Relaxed structures: amorphous SiO2/HfO2 with an oxide layer of 75% Dy and 25% Mo

Each slab has the added oxide between SiO2 below and HfO2 above. Learned potentials melted, quenched and relaxed it. DFT then relaxed only its middle, for up to 12 steps.

A slab (Dy6Hf24Mo2O111Si24), relaxed in r2SCAN:
167
Lattice="10.5 0 0 0 10.5 0 0 0 29" pbc="T T F"
O 1.002 2.716 5.015
O 2.278 7.878 5.037
O 2.104 0.169 5.078
O 9.487 4.816 5.133
O 1.642 5.239 5.144
O 3.65 2.209 5.28
O 10.461 9.365 5.34
Si 2.14 1.703 5.63
Si 0.465 4.179 5.557
Si 1.547 9.244 5.619
O 4.192 6.049 5.722
Si 2.596 6.413 5.742
O 9.032 7.354 5.723
O 7.857 9.764 5.686
O 6.905 5.936 5.78
O 5.622 3.816 5.879
Si 8.516 5.862 5.994
O 6.033 1.217 6.052
Si 4.952 2.414 6.228
Si 9.152 8.893 6.151
Si 5.515 5.344 6.395
Si 6.982 0.121 6.754
O 0.287 3.91 7.148
O 1.738 9.137 7.222
O 2.01 1.713 7.266
O 2.138 6.531 7.297
O 8.753 5.523 7.558
O 6.092 9.52 7.584
O 8.085 0.843 7.738
O 4.447 2.524 7.779
O 9.304 9.105 7.787
O 5.449 5.414 8.031
O 3.814 0.083 8.146
Si 2.284 7.912 8.119
Si 9.769 4.477 8.248
Si 3.244 1.565 8.308
O 3.886 8.082 8.368
Si 4.805 9.402 8.555
Si 9.15 10.497 8.61
O 0.112 0.636 8.8
O 8.969 3.375 9.096
O 0.133 5.408 9.269
O 1.635 7.894 9.556
O 2.478 1.526 9.732
Si 5.489 5.208 9.707
Si 1.013 0.89 10.12
O 5.197 9.66 10.082
O 8.465 10.386 10.066
O 6.765 4.278 10.162
O 4.114 4.572 10.414
O 5.832 6.67 10.406
Si 8.26 3.738 10.523
Si 0.162 5.54 10.879
O 1.052 9.939 11.011
Si 1.393 8.276 11.102
O 0.32 1.86 11.165
O 8.149 2.345 11.332
O 1.516 4.763 11.348
O 9.234 4.807 11.32
Si 8.104 0.739 11.387
O 0.194 7.128 11.405
Si 5.358 9.997 11.621
Si 3.041 4.264 11.697
O 6.613 0.418 11.841
Si 6.321 7.164 11.886
O 7.847 7.892 11.858
O 2.942 2.63 12.13
O 2.524 8.162 12.191
O 5.431 8.52 12.349
O 4.22 0.295 12.435
O 8.986 0.046 12.565
Dy 0.469 0.918 13.029
O 3.489 5.001 13.034
O 6.247 6.076 13.011
Si 3.61 1.635 13.279
Mo 8.867 8.572 13.276
O 0.117 9.258 13.824
Dy 3.639 8.81 13.938
O 2.516 0.602 14.037
O 7.155 3.442 14.073
O 9.475 7.128 14.064
O 4.4 2.547 14.296
Dy 5.117 4.745 14.348
O 7.703 8.999 14.471
O 9.802 4.508 14.648
O 0.625 2.015 14.986
Mo 8.173 4.197 15.249
O 4.436 6.842 15.172
O 5.117 9.584 15.443
O 1.508 6.262 15.487
Hf 0.363 7.934 15.544
Dy 1.338 4.064 15.577
O 7.169 5.63 15.647
O 2.263 8.934 15.656
Hf 1.343 0.436 16.012
Dy 6.44 7.771 16.003
O 10.288 9.737 16.389
O 8.321 3.102 16.649
Hf 3.115 6.743 16.74
O 3.217 4.702 16.796
O 9.436 7.313 16.852
Hf 4.411 10.152 17.207
O 2.816 0.784 17.27
O 0.236 4.209 17.451
O 4.77 7.962 17.46
O 1.315 7.658 17.645
O 0.493 1.299 17.723
O 5.662 0.984 17.758
O 5.703 4.684 17.9
O 7.206 8.457 18.074
Hf 10.296 6.032 18.156
Hf 9.55 2.579 18.293
Dy 9.336 9.332 18.266
O 8.457 0.749 18.549
Hf 3.958 4.423 18.764
O 8.553 5.617 18.81
O 3.15 6.331 18.886
O 2.952 2.784 19.105
O 3.561 9.305 19.092
Hf 5.662 8.205 19.284
Hf 1.747 1.314 19.355
Hf 6.691 1.351 19.388
O 8.023 2.992 19.507
Hf 6.961 4.707 19.451
Hf 2.002 8.087 19.529
O 0.691 9.768 19.71
O 0.311 2.619 19.888
O 5.525 3.077 19.922
O 0.428 6.702 19.907
O 5.71 6.335 19.977
O 5.917 10.039 20.004
O 1.703 1.194 21.578
O 6.95 1.19 21.566
O 1.706 4.692 21.584
O 6.953 4.697 21.568
O 1.703 8.187 21.578
O 6.951 8.189 21.572
O 4.423 1.183 21.766
O 9.678 1.193 21.767
O 4.428 4.686 21.775
O 9.68 4.689 21.772
O 4.427 8.183 21.772
O 9.678 8.191 21.766
Hf 5.539 2.935 22.05
Hf 0.296 2.941 22.066
Hf 0.297 6.44 22.063
Hf 5.545 6.436 22.06
Hf 0.294 9.94 22.057
Hf 5.54 9.935 22.055
Hf 2.959 1.182 23.163
Hf 8.206 1.19 23.151
Hf 2.962 4.683 23.168
Hf 8.206 4.689 23.155
Hf 2.959 8.182 23.163
Hf 8.209 8.19 23.154
O 1.667 2.935 23.541
O 6.914 2.942 23.517
O 1.667 6.442 23.54
O 6.916 6.441 23.534
O 1.667 9.939 23.529
O 6.915 9.946 23.524
O 4.11 2.929 23.585
O 9.354 2.938 23.587
O 4.11 6.432 23.59
O 9.356 6.442 23.581
O 4.11 9.932 23.588
O 9.356 9.94 23.58

A slab (Dy6Hf24Mo2O111Si24), relaxed in r2SCAN:
167
Lattice="10.5 0 0 0 10.5 0 0 0 30" pbc="T T F"
O 3.56 4.599 5.357
O 1.228 3.155 5.56
O 6.222 5.467 5.612
O 5.62 2.829 5.684
O 1.014 5.761 5.71
O 0.452 0.403 5.955
Si 5.069 4.354 6.004
Si 2.032 4.522 6.009
O 8.871 6.285 6.025
O 6.392 0.08 6.068
O 6.923 8.059 6.133
O 0.21 8.219 6.215
Si 7.275 6.494 6.367
Si 0.953 1.858 6.521
Si 10.4 6.647 6.512
Si 6.131 1.59 6.636
Si 7.186 9.444 6.947
Si 10.399 9.663 6.888
O 2.431 1.623 7.131
O 8.786 9.761 7.058
O 7.603 1.926 7.195
O 10.278 2.245 7.575
O 4.848 4.446 7.611
O 2.263 4.556 7.621
O 5.017 1.381 7.789
O 8.531 4.134 7.951
O 7.056 6.276 7.958
Si 8.781 2.547 8.083
O 0.083 6.417 8.122
Si 3.51 1.493 8.323
O 0.661 9.747 8.333
O 6.623 9.384 8.483
Si 3.548 4.322 8.58
Si 7.683 5.137 8.889
O 3.064 0.186 9.132
O 3.448 2.837 9.227
O 8.673 2.169 9.642
Si 1.53 10.331 9.552
Si 10.356 6.096 9.693
O 6.592 4.476 9.804
O 3.719 5.307 9.882
O 8.807 5.633 9.955
Si 6.917 9.488 10.061
O 0.899 1.197 10.17
O 0.776 4.948 10.354
O 8.393 8.928 10.438
O 6.943 0.493 10.623
O 10.343 7.338 10.713
O 1.536 9.225 10.71
O 5.757 8.687 10.824
Si 8.073 1.577 11.024
Si 3.972 5.371 11.51
Si 9.035 7.891 11.5
Si 0.451 1.438 11.719
O 9.378 1.033 11.844
Dy 7.328 4.888 11.757
Si 1.043 4.57 11.939
O 7.332 2.632 11.97
O 4.27 6.934 11.958
O 7.756 7.013 12.044
O 0.667 2.995 12.125
Si 4.768 8.467 12.066
O 3.62 9.583 12.091
O 5.155 4.494 12.187
O 2.606 4.851 12.226
Si 2.011 9.5 12.241
O 1.346 0.44 12.655
O 0.189 5.469 12.988
O 9.551 8.332 12.982
O 1.71 8.277 13.213
O 5.546 8.872 13.506
Dy 5.879 2.827 13.612
O 4.816 1.005 13.693
O 7.433 4.454 13.913
Hf 0.363 7.186 14.145
Dy 7.559 7.864 14.113
Si 4.883 10.147 14.517
O 8.383 9.8 14.9
O 5.978 6.305 14.957
O 7.565 2.047 15.191
O 9.136 6.693 15.25
O 3.307 3.59 15.337
O 3.641 9.522 15.293
O 1.928 6.16 15.35
O 0.388 3.748 15.491
Dy 8.621 4.212 15.506
Si 7.536 0.484 15.649
O 6.004 10.433 15.677
Mo 1.951 4.447 15.934
O 0.64 8.423 15.855
O 7.049 8.041 16.533
Dy 2.64 8.225 16.626
Mo 6.063 6.576 16.673
Dy 9.254 8.683 16.757
O 4.362 6.786 17.032
O 8.154 0.28 17.147
O 7.225 5.1 17.157
O 1.948 4.516 17.738
O 2.701 9.657 18.521
O 2.136 7.11 18.619
O 9.648 4.444 18.733
O 9.609 7.001 18.671
O 9.855 9.61 18.726
O 6.376 6.875 18.804
O 6.064 9.671 18.839
O 9.755 1.616 18.909
O 2.648 1.654 18.887
O 6.096 1.683 18.856
Hf 7.812 0.386 19.113
Hf 0.801 5.677 19.066
Hf 7.996 5.699 19.079
Hf 4.395 0.329 19.152
Hf 0.957 0.377 19.254
O 4.396 4.023 20.046
O 7.674 4.114 20.244
Hf 9.648 3.006 20.275
Hf 2.701 8.129 20.286
Hf 6.057 8.182 20.303
Hf 2.744 3.004 20.371
Hf 6.023 2.967 20.387
O 1.064 4.141 20.366
Hf 9.689 8.294 20.357
O 7.936 9.349 20.463
O 1.007 9.405 20.612
O 4.298 9.439 20.554
O 0.893 1.638 20.841
O 4.39 1.562 20.838
O 7.933 1.65 20.789
O 0.827 6.826 20.802
O 8.018 6.834 20.808
O 4.367 6.976 20.807
O 2.647 2.777 22.465
O 6.15 2.781 22.462
O 9.641 2.784 22.466
O 2.663 8.026 22.458
O 6.157 8.03 22.458
O 9.649 8.031 22.465
O 2.652 0.251 22.654
O 6.156 0.254 22.653
O 9.654 0.253 22.657
O 2.656 5.499 22.658
O 6.156 5.502 22.66
O 9.655 5.505 22.668
Hf 0.903 1.367 22.948
Hf 4.404 1.368 22.943
Hf 7.904 1.373 22.945
Hf 0.908 6.614 22.948
Hf 4.407 6.617 22.945
Hf 7.904 6.62 22.95
Hf 2.658 9.279 24.043
Hf 6.157 9.282 24.043
Hf 9.655 9.284 24.048
Hf 2.653 4.031 24.05
Hf 6.152 4.031 24.05
Hf 9.651 4.032 24.055
O 0.897 2.735 24.421
O 4.402 2.737 24.417
O 7.897 2.739 24.423
O 0.912 7.985 24.415
O 4.411 7.988 24.416
O 7.901 7.99 24.422
O 0.907 5.177 24.48
O 4.402 5.18 24.476
O 7.902 5.182 24.48
O 0.905 10.426 24.474
O 4.405 10.43 24.468
O 7.907 10.433 24.471

A slab (Dy6Hf24Mo2O111Si24), relaxed in r2SCAN:
167
Lattice="10.5 0 0 0 10.5 0 0 0 30" pbc="T T F"
O 8.038 7.598 5.45
O 1.297 8.131 5.536
O 9.515 9.741 5.473
O 1.598 0.231 5.7
O 1.614 5.299 5.653
O 8.597 4.931 5.836
O 2.584 2.646 5.95
O 6.602 9.758 5.929
Si 0.568 9.525 6.033
Si 8.099 9.102 6.08
O 4.185 0.449 6.411
O 0.085 3.268 6.448
Si 8.619 6.443 6.414
Si 1.216 6.733 6.377
Si 2.69 1.112 6.533
Si 1.607 3.85 6.458
O 10.165 6.702 6.816
Si 9.147 3.828 6.912
O 7.977 2.748 7.077
Si 5.559 10.349 7.069
O 2.138 6.81 7.712
O 8.351 9.051 7.692
O 0.426 9.484 7.66
O 6.371 1.012 7.816
O 7.773 6.522 7.787
O 2.039 4.202 7.976
O 2.243 1.185 8.102
O 9.152 0.88 8.277
Si 7.746 1.691 8.273
O 5.19 9.317 8.301
O 9.245 4.48 8.42
Si 9.56 9.828 8.447
Si 2.451 5.575 8.724
O 6.657 4.666 9.047
Si 8.066 5.465 8.967
O 4.051 5.562 8.97
Si 2.363 1.319 9.699
O 7.523 2.329 9.711
Si 4.984 10.068 9.829
O 3.872 0.753 9.924
Si 5.365 5.258 9.874
O 9.702 9.053 9.938
O 1.533 5.719 10
O 1.029 0.563 10.352
O 2.27 2.786 10.404
O 8.555 6.007 10.392
O 5.691 6.727 10.473
O 6.348 0.18 10.599
O 4.248 8.907 10.646
Si 7.34 1.441 11.043
O 5.149 4.267 11.166
O 8.877 0.993 11.391
Si 4.674 7.582 11.434
Si 10.082 8.453 11.415
Si 1.822 6.115 11.522
Si 10.487 0.811 11.619
O 3.32 6.687 11.733
O 0.796 7.397 11.704
Si 1.972 3.05 12
Si 8.535 6.032 12.012
O 6.792 2.485 12.159
O 8.819 7.71 12.234
O 1.739 4.666 12.308
O 0.603 2.13 12.359
O 10.45 9.786 12.355
Si 6.114 3.938 12.454
O 7.091 5.352 12.549
O 3.199 2.488 12.838
O 9.659 5.22 12.756
O 5.403 7.937 12.777
O 5.401 4.029 13.914
Dy 5.63 6.469 14.237
O 8.617 0.437 14.623
Dy 9.339 8.817 14.591
Hf 3.902 2.171 14.69
O 8.084 3.231 14.667
Dy 9.734 4.738 14.841
O 5.795 1.528 14.917
O 3.495 6.612 14.887
O 2.799 0.707 15.101
O 8.837 6.697 15.094
O 2.696 3.834 15.214
Si 8.789 1.877 15.314
O 6.562 8.106 15.317
O 10.229 2.412 15.824
Mo 2.616 5.45 15.883
O 0.919 5.849 15.851
O 0.451 8.835 16.02
Hf 6.456 3.307 16.089
O 6.445 5.358 16.091
Dy 6.494 10.283 16.081
Dy 2.407 9.74 16.494
O 8.426 9.036 16.642
O 7.882 1.84 16.723
O 4.596 2.704 16.727
Hf 7.564 7.017 16.688
O 4.572 9.465 16.852
O 9.052 4.948 17.206
O 3.312 5.553 17.508
Hf 10.008 8.902 17.888
O 0.885 0.096 18.008
O 5.988 7.311 18.037
Dy 10.094 1.91 18.074
O 6.317 3.791 18.238
O 6.154 0.437 18.257
O 8.869 7.191 18.331
O 0.608 4.005 18.353
O 0.745 7.08 18.361
O 2.603 2.05 18.627
Mo 10.009 5.594 18.579
Hf 4.652 2.127 18.702
O 2.753 8.97 18.69
Hf 5.082 5.644 18.796
Hf 4.848 9.011 18.796
O 9.002 10.246 18.968
O 3.95 3.956 19.544
O 8.576 2.228 19.587
O 4.035 0.345 19.658
O 4.005 7.082 19.691
Hf 2.055 0.282 19.786
Hf 7.381 0.38 19.881
Hf 2.001 3.657 19.861
Hf 2.054 7.417 19.934
Hf 7.393 3.741 19.996
O 9.039 5.101 19.952
O 1.154 5.552 20.309
O 6.207 9.261 20.335
O 0.906 1.992 20.387
O 6.088 2.122 20.376
O 6.189 5.399 20.386
O 0.949 9.063 20.415
O 2.15 7.304 22.049
O 2.15 0.304 22.05
O 7.401 0.304 22.054
O 2.148 3.804 22.052
O 7.4 3.804 22.056
O 7.402 7.303 22.055
O 4.872 0.304 22.247
O 10.122 0.304 22.243
O 4.87 3.802 22.246
O 10.12 3.805 22.247
O 4.874 7.303 22.246
O 10.121 7.304 22.246
Hf 0.736 2.055 22.534
Hf 5.988 2.054 22.539
Hf 0.736 5.555 22.533
Hf 5.987 5.552 22.537
Hf 0.737 9.054 22.531
Hf 5.988 9.053 22.536
Hf 3.4 0.302 23.636
Hf 8.653 0.302 23.638
Hf 3.399 3.801 23.637
Hf 8.65 3.803 23.64
Hf 3.401 7.303 23.634
Hf 8.651 7.304 23.639
O 2.105 2.055 24.009
O 7.357 2.056 24.014
O 2.104 5.558 24.008
O 7.355 5.555 24.013
O 2.106 9.057 24.006
O 7.356 9.056 24.012
O 4.547 2.053 24.064
O 9.798 2.052 24.06
O 4.545 5.551 24.059
O 9.798 5.554 24.061
O 4.547 9.052 24.059
O 9.799 9.054 24.059

A slab (Dy6Hf24Mo2O111Si24), relaxed in r2SCAN:
167
Lattice="10.5 0 0 0 10.5 0 0 0 30" pbc="T T F"
O 3.55 8.438 5.392
O 6.117 7.909 5.453
O 8.722 7.001 5.624
O 0.806 8.001 5.586
O 2.307 5.9 5.833
Si 2.321 7.546 6.014
O 5.354 0.035 6.051
O 6.654 5.325 6.094
Si 4.986 8.916 6.078
Si 7.18 6.887 6.184
O 6.625 2.439 6.455
Si 10.06 7.42 6.49
O 7.717 10.283 6.92
Si 6.469 0.862 6.976
O 0.992 3.598 7.027
Si 6.401 3.985 7.037
Si 1.484 5.181 7.081
O 0.138 6.085 7.251
O 9.618 8.591 7.542
O 4.889 4.062 7.606
O 2.421 7.739 7.629
O 7.299 7.582 7.67
O 4.834 8.659 7.685
Si 8.091 9.01 7.907
O 7.447 4.266 8.236
O 2.571 5.163 8.307
Si 1.266 2.675 8.362
O 0.709 1.144 8.474
Si 3.432 8.661 8.479
O 2.777 10.134 8.472
O 6.251 1.048 8.601
O 2.889 2.609 8.553
Si 3.678 4.028 8.673
Si 1.512 0.063 9.407
O 7.732 9.481 9.4
O 0.659 3.502 9.619
Si 7.548 4.909 9.688
Si 6.851 0.249 9.916
O 8.862 5.809 9.927
O 0.606 9.311 9.925
O 3.652 8.153 9.964
O 6.236 5.759 10.143
O 4.159 4.257 10.2
O 7.731 3.59 10.592
O 2.04 0.731 10.792
O 7.904 1.06 10.84
O 5.635 10.335 10.867
Si 5.018 5.282 11.126
Si 0.62 3.545 11.228
Si 9.425 5.991 11.445
Si 0.414 8.7 11.441
Si 8.348 2.428 11.515
Si 3.408 7.898 11.535
O 9.8 7.54 11.589
O 9.955 2.501 11.679
O 0.237 5.049 11.681
O 4.063 6.428 11.757
O 2.008 3.059 11.941
O 1.824 7.999 11.858
Si 2.482 1.497 12.141
O 4.037 1.199 12.428
O 5.718 4.54 12.383
O 10.388 9.927 12.368
Si 5.032 10.369 12.387
O 8.273 5.493 12.49
O 4.104 9.018 12.462
O 7.711 2.831 12.957
Si 7.188 4.399 13.059
O 1.653 1.039 13.488
O 6.099 10.374 13.556
Si 0.335 10.497 13.824
O 6.341 7.036 14.333
O 1.966 5.616 14.53
O 7.075 4.526 14.644
O 9.923 1.055 14.659
O 0.86 9.291 14.702
O 3.462 3.14 15.22
Dy 0.96 2.403 15.433
Mo 3.132 4.893 15.602
O 8.702 6.596 15.604
Dy 6.247 9.756 15.6
Mo 6.97 6.326 15.761
O 9.958 3.841 15.883
O 4.541 5.828 15.932
O 4.267 10.293 15.884
Dy 7.976 2.992 16.129
Dy 2.318 9.441 16.239
Dy 0.186 5.974 16.311
O 6.628 1.16 16.624
O 1.923 1.054 16.816
O 6.607 7.789 16.834
Dy 4.25 1.735 16.86
O 1.962 4.512 16.936
O 6.884 4.72 16.935
O 1.606 7.537 16.919
O 5.566 2.658 18.547
O 8.144 2.703 18.489
O 0.253 5.955 18.526
O 0.417 2.638 18.637
O 2.99 2.579 18.645
O 0.401 9.647 18.619
O 2.875 9.586 18.571
O 5.59 9.726 18.552
O 8.093 9.67 18.663
O 5.584 6.197 18.763
O 8.072 6.222 18.754
Hf 6.829 0.886 18.902
O 2.776 6.086 18.911
Hf 1.509 0.879 18.973
Hf 6.754 4.503 18.992
Hf 1.56 7.82 18.959
Hf 6.771 7.936 19.006
Hf 1.577 4.338 19.092
Hf 9.442 2.644 20.149
Hf 4.255 2.646 20.245
Hf 9.426 6.114 20.202
Hf 9.466 9.626 20.151
Hf 4.198 9.667 20.161
Hf 4.224 6.188 20.254
O 0.058 7.824 20.342
O 0.047 0.896 20.418
O 5.363 0.909 20.387
O 0.082 4.376 20.482
O 5.321 4.383 20.459
O 5.336 7.984 20.456
O 2.793 0.861 20.61
O 8.044 0.971 20.577
O 8.05 4.361 20.613
O 2.818 7.962 20.643
O 2.805 4.272 20.691
O 8.053 7.939 20.657
O 9.195 2.649 22.323
O 3.946 2.651 22.325
O 3.947 6.14 22.323
O 9.195 6.146 22.323
O 3.949 9.641 22.319
O 9.202 9.643 22.323
O 1.416 2.644 22.514
O 6.667 2.646 22.517
O 1.417 6.143 22.514
O 6.668 6.144 22.52
O 1.422 9.644 22.521
O 6.672 9.642 22.512
Hf 2.533 0.895 22.804
Hf 7.785 0.896 22.799
Hf 2.537 4.395 22.806
Hf 7.785 4.395 22.805
Hf 2.536 7.893 22.801
Hf 7.788 7.893 22.805
Hf 5.198 2.644 23.91
Hf 10.447 2.644 23.908
Hf 5.199 6.142 23.911
Hf 10.45 6.143 23.909
Hf 5.201 9.641 23.903
Hf 10.449 9.643 23.91
O 1.092 0.895 24.333
O 3.902 0.896 24.275
O 6.343 0.891 24.324
O 9.149 0.898 24.276
O 1.097 4.391 24.331
O 3.903 4.401 24.284
O 6.347 4.391 24.335
O 9.154 4.401 24.281
O 1.098 7.891 24.331
O 3.905 7.894 24.273
O 6.348 7.896 24.332
O 9.156 7.896 24.28

A slab (Dy6Hf24Mo2O111Si24), relaxed in r2SCAN:
167
Lattice="10.5 0 0 0 10.5 0 0 0 30" pbc="T T F"
O 10.174 3.996 5.429
O 0.719 6.55 5.497
O 10.313 9.225 5.589
O 7.575 3.194 5.731
O 9.475 1.37 5.82
O 2.319 4.42 5.807
O 6.128 1.006 5.907
Si 9.132 2.937 6.137
O 4.923 3.544 6.081
Si 0.816 5 6.061
Si 0.765 8.012 6.2
O 4.152 6.164 6.349
O 2.261 8.677 6.26
Si 6.217 2.586 6.408
Si 10.264 0.127 6.474
O 5.412 8.695 6.483
Si 3.755 4.588 6.58
O 3.888 0.28 6.66
O 1.303 0.606 6.69
Si 5.433 10.312 6.801
Si 2.505 10.096 7.062
Si 4.936 7.294 7.226
O 9.269 3.171 7.741
O 0.504 5.069 7.659
O 6.242 6.45 7.673
O 0.287 7.834 7.745
O 9.679 10.195 7.936
O 6.409 2.52 8.033
O 3.454 4.271 8.144
O 8.171 8.088 8.094
O 6.099 10.469 8.284
Si 9.75 4.507 8.526
O 4.032 7.667 8.53
Si 9.619 8.668 8.494
O 8.523 5.543 8.652
Si 7.463 6.754 8.666
O 2.544 9.824 8.655
Si 6.594 1.3 9.094
O 3.637 1.929 9.298
O 8.115 1.19 9.638
Si 3.453 3.547 9.577
Si 3.447 8.793 9.581
O 10.027 4.247 10.075
O 6.899 6.917 10.137
O 9.765 8.536 10.096
O 1.975 3.547 10.319
O 4.256 9.981 10.376
O 5.81 1.45 10.521
Si 4.174 1.08 10.575
O 10.428 1.801 10.815
O 4.333 4.167 10.752
O 3.021 7.844 10.812
Si 0.512 3.312 10.932
Si 8.888 1.329 11.064
Si 9.246 8.814 11.595
Si 6.897 6.789 11.749
O 8.94 10.375 11.79
O 3.765 1.726 11.979
O 8.11 2.342 12.061
O 5.393 7.194 12.154
Si 3.782 7.482 12.246
O 8 7.974 12.164
O 0.568 3.869 12.435
O 7.441 5.417 12.359
Dy 3.04 4.097 12.545
O 0.038 8.363 12.546
Dy 5.889 2.04 12.827
O 3.038 6.184 12.815
O 3.695 8.836 13.12
Dy 8.878 4.099 13.246
O 4.887 3.831 13.868
O 5.147 0.465 14.004
Mo 10.474 7.672 14.243
Si 3.848 10.022 14.206
O 9.738 6.099 14.273
O 2.39 0.101 14.557
O 10.001 2.649 14.6
O 7.187 3.006 14.649
O 1.517 7.575 15.023
Si 5.939 3.974 15.09
O 9.743 8.981 15.224
O 2.171 2.95 15.396
O 6.551 5.434 15.498
O 4.078 9.234 15.681
Mo 0.5 2.552 16.01
Dy 1.822 9.479 16.316
O 6.921 9.952 16.434
O 5.369 3.337 16.474
O 8.151 7.279 16.534
O 0.661 0.9 16.562
Si 6.911 6.339 16.786
Dy 7.092 1.752 16.942
Hf 8.684 9.163 17.079
O 9.364 2.921 17.176
O 5.576 7.26 17.17
Dy 3.347 3.387 17.306
Hf 5.156 9.409 17.283
O 1.215 3.866 17.394
O 5.211 0.832 17.905
O 0.109 8.893 17.852
O 3.144 9.068 18.106
O 8.479 0.514 18.169
O 6.931 5.519 18.267
O 3.656 5.277 18.672
O 3.055 1.864 18.838
Hf 10.335 3.649 18.801
O 9.676 5.481 18.823
O 8.274 8.435 18.933
O 6.854 2.5 19.126
Hf 5.266 6.542 19.084
O 5.333 8.625 19.341
O 0.002 1.712 19.608
Hf 5.12 1.63 19.812
Hf 10.376 8.599 19.777
Hf 8.407 1.41 19.953
O 1.515 7.278 19.983
Hf 8.22 5.479 20.104
Hf 3.1 8.84 20.057
O 1.465 3.748 20.201
O 1.398 9.991 20.226
Hf 1.863 1.561 20.341
Hf 2.427 5.481 20.262
O 6.627 0.277 20.459
O 8.941 3.55 20.54
O 6.635 6.76 20.544
Hf 7.153 8.842 20.474
O 3.911 0.111 20.72
O 4.306 3.265 20.738
O 3.942 6.914 20.697
O 9.17 10.098 20.732
O 9.324 7.05 20.802
O 2.777 1.696 22.343
O 8.028 1.698 22.347
O 2.769 5.182 22.346
O 8.019 5.182 22.348
O 2.776 8.686 22.345
O 8.028 8.685 22.346
O 0.052 1.687 22.538
O 5.302 1.691 22.54
O 0.045 5.184 22.542
O 5.295 5.19 22.547
O 0.052 8.682 22.534
O 5.298 8.687 22.541
Hf 4.181 3.438 22.832
Hf 9.428 3.434 22.833
Hf 4.181 6.937 22.833
Hf 9.433 6.933 22.83
Hf 4.187 10.44 22.829
Hf 9.438 10.434 22.828
Hf 1.519 1.687 23.925
Hf 6.77 1.69 23.93
Hf 1.514 5.182 23.929
Hf 6.765 5.187 23.933
Hf 1.518 8.683 23.925
Hf 6.768 8.687 23.927
O 2.805 3.436 24.303
O 8.055 3.438 24.308
O 2.806 6.935 24.3
O 8.058 6.935 24.298
O 2.809 10.439 24.294
O 8.061 10.439 24.294
O 0.364 3.434 24.359
O 5.614 3.438 24.362
O 0.367 6.936 24.358
O 5.617 6.942 24.363
O 0.371 10.433 24.352
O 5.621 10.438 24.355
